Relaxed structures: KCdBiCl6

One point defect at a time was put into KCdBiCl6: Cl vacancy; Cl interstitial; F interstitial. The perfect cell has 27 atoms. Its lattice was held, and the atoms relaxed.

KCdBiCl6 (P312), relaxed in HSE06:
{"group": "P312", "cell": {"a": 6.99, "c": 6.9}, "sites": [["Bi", "1d", "1/3", "2/3", 0.5], ["Cd", "1f", "2/3", "1/3", 0.5], ["Cl", "6l", 0.3722, 0.0078, 0.7197], ["K", "1a", 0, 0, 0]]}

KCdBiCl6 (P312), relaxed in PBEsol:
{"group": "P312", "cell": {"a": 6.91, "c": 6.768}, "sites": [["Bi", "1d", "1/3", "2/3", 0.5], ["Cd", "1f", "2/3", "1/3", 0.5], ["Cl", "6l", 0.3732, 0.0102, 0.7245], ["K", "1a", 0, 0, 0]]}

KCdBiCl6 (P312), relaxed in r2SCAN+D3(BJ):
{"group": "P312", "cell": {"a": 6.942, "c": 6.557}, "sites": [["Bi", "1d", "1/3", "2/3", 0.5], ["Cd", "1f", "2/3", "1/3", 0.5], ["Cl", "6l", 0.3729, 0.0094, 0.7324], ["K", "1a", 0, 0, 0]]}

A neutral Cl vacancy in KCdBiCl6 (P312), 27-atom cell, spin-polarized, relaxed in HSE06:
26
Lattice="6.99 0 6.8999 -3.495 6.0535 6.8999 -3.495 -6.0535 6.8999" pbc="T T T"
Cl -1.403 2.2 4.913
Cl -1.3 -2.291 5.105
K -0.106 0.164 6.955
Cl 1.401 -2.067 8.636
Cl 1.589 2.14 8.563
Cl -2.184 -3.827 8.747
Cl 4.636 -0.014 8.943
Cl -2.535 0.054 8.905
Cl -2.411 3.937 9.052
Cd 0.119 -3.771 10.016
Bi -3.515 -2.054 10.341
Cd 3.394 2.009 10.27
Bi 3.577 -2.003 10.383
Cd -3.501 1.998 10.423
Bi -0.124 4.1 10.548
Cl 2.098 -3.897 11.752
Cl -1.207 -2.525 11.835
Cl -4.375 -0.012 11.923
Cl 2.545 0.023 11.853
Cl 2.229 3.772 11.877
Cl -1.372 2.162 11.974
K -0.089 -0.114 13.813
Cl 1.323 -2.224 15.704
Cl -2.704 0.103 15.813
Cl 1.326 2.119 15.82
K 0.017 -0.044 20.635

A neutral Cl vacancy in KCdBiCl6 (P312), 27-atom cell, spin-polarized, relaxed in PBEsol:
26
Lattice="6.9095 0 6.7684 -3.4548 5.9838 6.7684 -3.4548 -5.9838 6.7684" pbc="T T T"
Cl -1.403 2.177 4.851
Cl -1.275 -2.281 5.053
K -0.055 0.156 6.789
Cl 1.516 2.18 8.412
Cl -2.144 -3.803 8.546
Cl 1.374 -2.057 8.458
Cl 4.551 0.015 8.733
Cl -2.472 0.075 8.724
Cl -2.405 3.916 8.867
Cd 0.112 -3.773 9.827
Bi -3.463 -2.029 10.142
Cd 3.355 1.995 10.073
Bi 3.529 -1.987 10.187
Cd -3.453 1.983 10.236
Bi -0.117 4.079 10.346
Cl 2.062 -3.881 11.548
Cl -1.199 -2.544 11.648
Cl 2.501 0.041 11.648
Cl -4.299 -0.004 11.737
Cl 2.213 3.728 11.683
Cl -1.367 2.168 11.796
K -0.082 -0.113 13.527
Cl 1.291 -2.219 15.366
Cl -2.65 0.089 15.436
Cl 1.32 2.073 15.499
K 0.015 -0.043 20.235

A neutral Cl vacancy in KCdBiCl6 (P312), 27-atom cell, spin-polarized, relaxed in r2SCAN:
26
Lattice="6.9606 0 6.76 -3.4803 6.0281 6.76 -3.4803 -6.0281 6.76" pbc="T T T"
Cl -1.416 2.217 4.871
Cl -1.283 -2.301 5.046
K -0.046 0.142 6.742
Cl 1.382 -2.057 8.442
Cl 1.533 2.133 8.404
Cl -2.173 -3.865 8.56
Cl 4.612 0.002 8.741
Cl -2.493 0.056 8.676
Cl -2.412 3.936 8.824
Cd 0.114 -3.783 9.821
Bi -3.497 -2.039 10.125
Cd 3.378 2.009 10.076
Bi 3.557 -1.999 10.18
Cd -3.477 1.99 10.191
Bi -0.133 4.128 10.353
Cl 2.078 -3.906 11.556
Cl -1.203 -2.503 11.634
Cl -4.348 -0.001 11.709
Cl 2.531 0.026 11.664
Cl 2.213 3.764 11.687
Cl -1.373 2.163 11.765
K -0.085 -0.105 13.517
Cl 1.299 -2.229 15.342
Cl -2.653 0.099 15.43
Cl 1.315 2.093 15.459
K 0.017 -0.032 20.206

A neutral Cl vacancy in KCdBiCl6 (P312), 27-atom cell, spin-polarized, relaxed in r2SCAN+D3(BJ):
26
Lattice="6.9416 0 6.5567 -3.4708 6.0116 6.5567 -3.4708 -6.0116 6.5567" pbc="T T T"
Cl -1.439 2.271 4.797
Cl -1.263 -2.313 4.925
K 0.03 0.14 6.442
Cl 1.366 -2.033 8.166
Cl 1.482 2.123 8.173
Cl -2.176 -3.908 8.292
Cl -2.452 0.04 8.349
Cl 4.592 0.023 8.448
Cl -2.401 3.928 8.5
Cd 0.111 -3.773 9.526
Bi -3.487 -2.032 9.805
Cd -3.456 1.972 9.838
Cd 3.358 2.011 9.801
Bi 3.556 -1.992 9.878
Bi -0.154 4.144 10.067
Cl 2.063 -3.866 11.269
Cl -1.221 -2.516 11.337
Cl -4.306 0.003 11.385
Cl 2.565 0.016 11.39
Cl -1.381 2.163 11.441
Cl 2.159 3.727 11.424
K -0.086 -0.108 13.081
Cl 1.275 -2.23 14.844
Cl -2.611 0.104 14.948
Cl 1.304 2.071 14.947
K 0.015 -0.027 19.558

A neutral Cl interstitial in KCdBiCl6 (P312), 27-atom cell, spin-polarized, relaxed in HSE06:
28
Lattice="6.99 0 6.8999 -3.495 6.0535 6.8999 -3.495 -6.0535 6.8999" pbc="T T T"
Cl -1.09 -2.087 4.839
Cl 2.522 0.107 4.758
Cl -1.25 2.285 4.97
K 0.08 0.075 6.883
Cl -2.236 -3.749 8.721
Cl -2.563 0.077 8.746
Cl -2.148 3.764 8.661
Cl 1.434 2.257 8.761
Cl 1.275 -2.145 8.873
Cl 4.427 0.031 8.92
Cd -0.045 -4.048 10.081
Cd -3.458 2.084 10.221
Bi 0.037 4.079 10.21
Bi 3.552 -1.953 10.438
Bi -3.432 -1.924 10.364
Cd 3.538 2.128 10.388
Cl 2.415 -4.716 11.026
Cl -1.273 2.261 11.727
Cl -1.112 -2.249 11.755
Cl -4.338 0.177 11.824
Cl 2.647 0.195 11.861
Cl 2.197 3.832 11.88
Cl 2.415 -3.036 12.944
K -6.967 -0.009 13.781
K 0.042 0.097 13.751
Cl -2.78 0.02 15.35
Cl 1.418 2.456 15.612
Cl 1.197 -2.026 15.904

A neutral Cl interstitial in KCdBiCl6 (P312), 27-atom cell, spin-polarized, relaxed in PBEsol:
28
Lattice="6.9095 0 6.7684 -3.4548 5.9838 6.7684 -3.4548 -5.9838 6.7684" pbc="T T T"
Cl 2.475 0.115 4.684
Cl -1.067 -2.098 4.809
Cl -1.24 2.252 4.892
K 0.07 0.076 6.751
Cl -2.185 -3.686 8.502
Cl -2.531 0.102 8.547
Cl -2.124 3.724 8.458
Cl 1.44 2.223 8.555
Cl 1.239 -2.096 8.712
Cl 4.377 0.029 8.743
Cd -0.049 -3.994 9.905
Cd -3.421 2.073 10.023
Bi 0.052 4.032 10.009
Bi -3.38 -1.893 10.165
Cd 3.513 2.073 10.171
Bi 3.482 -1.966 10.295
Cl 2.383 -4.704 10.765
Cl -1.258 2.223 11.521
Cl -1.087 -2.229 11.579
Cl -4.314 0.191 11.616
Cl 2.63 0.2 11.703
Cl 2.213 3.784 11.657
Cl 2.324 -3.005 12.729
K 3.446 -5.969 13.527
K 0.055 0.115 13.498
Cl -2.733 0.042 15.021
Cl 1.406 2.433 15.286
Cl 1.196 -2.024 15.533

A neutral Cl interstitial in KCdBiCl6 (P312), 27-atom cell, spin-polarized, relaxed in r2SCAN:
28
Lattice="6.9606 0 6.76 -3.4803 6.0281 6.76 -3.4803 -6.0281 6.76" pbc="T T T"
Cl 2.518 0.124 4.711
Cl -1.087 -2.099 4.8
Cl -1.237 2.26 4.903
K 0.078 0.072 6.746
Cl -2.211 -3.728 8.509
Cl -2.545 0.088 8.525
Cl -2.14 3.763 8.457
Cl 1.436 2.241 8.551
Cl 1.264 -2.134 8.661
Cl 4.421 0.046 8.715
Cd -0.029 -4.032 9.892
Cd -3.443 2.082 10.009
Bi 0.05 4.066 10.006
Bi 3.529 -1.958 10.241
Bi -3.409 -1.908 10.159
Cd 3.533 2.107 10.18
Cl 2.44 -4.767 10.732
Cl -1.267 2.242 11.522
Cl -1.089 -2.217 11.555
Cl -4.352 0.194 11.607
Cl 2.632 0.188 11.673
Cl 2.206 3.796 11.69
Cl 2.321 -3.059 12.69
K 0.04 0.119 13.492
Cl -2.789 0.023 14.973
Cl 1.43 2.461 15.235
Cl 1.173 -1.991 15.562
K 0.007 0.011 20.262

A neutral Cl interstitial in KCdBiCl6 (P312), 27-atom cell, spin-polarized, relaxed in r2SCAN+D3(BJ):
28
Lattice="6.9416 0 6.5567 -3.4708 6.0116 6.5567 -3.4708 -6.0116 6.5567" pbc="T T T"
Cl -1.109 -2.117 4.725
Cl 2.602 0.154 4.673
Cl -1.231 2.241 4.786
K 0.094 0.071 6.542
Cl -2.189 -3.723 8.23
Cl -2.535 0.092 8.225
Cl 1.432 2.259 8.246
Cl -2.136 3.765 8.179
Cl 1.269 -2.157 8.34
Cl 4.386 0.045 8.407
Cd -0.003 -4.02 9.611
Cd -3.434 2.081 9.71
Bi 0.059 4.063 9.716
Bi 3.512 -1.972 9.932
Bi -3.392 -1.899 9.854
Cd 3.524 2.084 9.876
Cl 2.519 -4.785 10.335
Cl -1.082 -2.18 11.242
Cl -1.28 2.254 11.236
Cl -4.37 0.199 11.273
Cl 2.6 0.17 11.36
Cl 2.218 3.781 11.374
Cl 2.208 -3.117 12.318
K 3.466 -5.992 13.107
K 0.019 0.157 13.127
Cl -2.82 0.013 14.465
Cl 1.454 2.498 14.706
Cl 1.161 -1.979 15.064

A neutral F interstitial in KCdBiCl6 (P312), 27-atom cell, spin-polarized, relaxed in HSE06:
28
Lattice="6.99 0 6.8999 -3.495 6.0535 6.8999 -3.495 -6.0535 6.8999" pbc="T T T"
Cl -0.812 -1.817 4.438
Cl -1.536 2.149 5.014
Cl 2.774 0.036 5.146
Cl -2.574 -2.662 6.078
K -0.007 0.047 6.911
Cl 1.238 2.312 8.72
Cl -2.268 3.643 8.673
Cl 1.107 -2.308 8.817
Cl -2.644 -0.152 8.789
Cl 4.118 -0.053 8.803
Cl -2.451 -4.165 9.125
Cd -3.522 1.882 10.176
Cd 3.371 1.916 10.298
Bi -0.116 3.983 10.301
Cd -0.143 -4.094 10.37
Bi 3.191 -2.154 10.449
Bi -3.636 -2.109 10.425
F 1.901 -3.716 11.376
Cl 2.169 -0.002 11.724
Cl -4.552 0.078 11.811
Cl -1.376 2.062 11.752
Cl 2.164 3.751 11.769
Cl -1.32 -2.301 11.895
K 2.812 -5.553 13.311
K -0.155 -0.046 13.858
Cl 1.223 -2.386 15.674
Cl -2.68 0.039 15.745
Cl 1.129 2.05 15.875

A neutral F interstitial in KCdBiCl6 (P312), 27-atom cell, spin-polarized, relaxed in PBEsol:
28
Lattice="6.9095 0 6.7684 -3.4548 5.9838 6.7684 -3.4548 -5.9838 6.7684" pbc="T T T"
Cl -0.759 -1.753 4.216
Cl -1.539 2.108 4.936
Cl 2.731 0.057 5.068
Cl -2.417 -2.634 6.021
K -0.033 -0.018 6.765
Cl 1.205 2.265 8.519
Cl -2.288 3.636 8.467
Cl -2.637 -0.133 8.576
Cl 4.042 -0.068 8.602
Cl 1.101 -2.278 8.672
Cl -2.419 -4.135 8.907
Cd -3.49 1.848 9.989
Cd 3.306 1.895 10.087
Bi -0.131 3.954 10.105
Cd -0.123 -4.027 10.171
Bi -3.611 -2.088 10.219
Bi 3.214 -2.128 10.307
F 1.896 -3.694 11.241
Cl 2.189 0.032 11.574
Cl -4.509 0.074 11.627
Cl -1.388 2.03 11.556
Cl 2.146 3.732 11.554
Cl -1.315 -2.279 11.69
K 2.792 -5.453 13.084
K -0.156 -0.06 13.591
Cl 1.185 -2.392 15.32
Cl -2.659 0.055 15.409
Cl 1.099 1.991 15.573

A neutral F interstitial in KCdBiCl6 (P312), 27-atom cell, spin-polarized, relaxed in r2SCAN:
28
Lattice="6.9606 0 6.76 -3.4803 6.0281 6.76 -3.4803 -6.0281 6.76" pbc="T T T"
Cl -0.757 -1.757 4.257
Cl -1.548 2.137 4.944
Cl 2.758 0.042 5.094
Cl -2.472 -2.664 5.997
K -0.026 0.014 6.76
Cl -2.277 3.657 8.426
Cl 1.218 2.29 8.503
Cl 1.083 -2.295 8.627
Cl -2.641 -0.13 8.57
Cl 4.093 -0.061 8.587
Cl -2.458 -4.22 8.949
Cd -3.514 1.882 9.97
Cd 3.339 1.915 10.075
Bi -0.131 3.981 10.091
Cd -0.133 -4.07 10.178
Bi -3.632 -2.107 10.207
Bi 3.194 -2.143 10.261
F 1.893 -3.709 11.199
Cl 2.184 0.02 11.548
Cl -1.389 2.041 11.547
Cl 2.163 3.761 11.548
Cl -4.556 0.066 11.608
Cl -1.32 -2.281 11.686
K 2.837 -5.512 13.076
K -0.156 -0.06 13.581
Cl 1.215 -2.405 15.279
Cl -2.663 0.051 15.397
Cl 1.109 2.023 15.534

A neutral F interstitial in KCdBiCl6 (P312), 27-atom cell, spin-polarized, relaxed in r2SCAN+D3(BJ):
28
Lattice="6.9416 0 6.5567 -3.4708 6.0116 6.5567 -3.4708 -6.0116 6.5567" pbc="T T T"
Cl -0.745 -1.708 4.09
Cl -1.551 2.16 4.844
Cl 2.747 0.043 4.991
Cl -2.381 -2.706 5.861
K -0.026 0.012 6.559
Cl -2.272 3.684 8.103
Cl 1.212 2.292 8.209
Cl 1.084 -2.297 8.335
Cl -2.65 -0.104 8.253
Cl 4.07 -0.065 8.306
Cl -2.483 -4.285 8.71
Cd -3.511 1.895 9.651
Cd 3.322 1.917 9.778
Bi -0.148 3.981 9.788
Cd -0.13 -4.059 9.88
Bi -3.63 -2.101 9.886
Bi 3.196 -2.14 9.973
F 1.9 -3.72 10.899
Cl -1.419 2.044 11.241
Cl 2.149 3.757 11.244
Cl 2.214 0.023 11.278
Cl -4.565 0.055 11.275
Cl -1.317 -2.26 11.355
K 2.873 -5.531 12.71
K -0.161 -0.066 13.184
Cl 1.217 -2.43 14.744
Cl -2.687 0.052 14.878
Cl 1.112 2.049 15.006
